Relaxed structures: AgAl with Cu on 1 of 10 Ag sites and Zn on 4 of 10 Al sites

The cell and atoms relaxed within their starting symmetry. The learned potential PET-MAD chose the sites of any additives.

The crystal (Ag9Al6CuZn4), relaxed in r2SCAN:
20
Lattice="4.9787 -0.0026 -0.0005 2.4859 7.1992 -0.007 1.659 2.8713 8.9064" pbc="T T T"
Al 0.817 1.466 1.125
Al 3.364 2.876 1.118
Al 5.797 4.286 1.122
Al 3.307 5.767 1.076
Al 5.793 7.187 1.074
Cu 4.978 2.878 3.188
Ag 2.487 1.464 3.268
Ag 2.485 4.29 3.268
Ag 4.976 5.719 3.269
Ag 7.463 7.234 3.268
Ag 1.621 2.87 5.608
Ag 4.153 4.287 5.601
Ag 6.647 5.758 5.648
Ag 4.157 7.193 5.647
Ag 6.632 8.659 5.601
Zn 3.312 2.878 7.825
Zn 5.805 4.298 7.832
Al 3.333 5.74 7.789
Zn 5.817 7.204 7.835
Zn 8.294 8.624 7.828
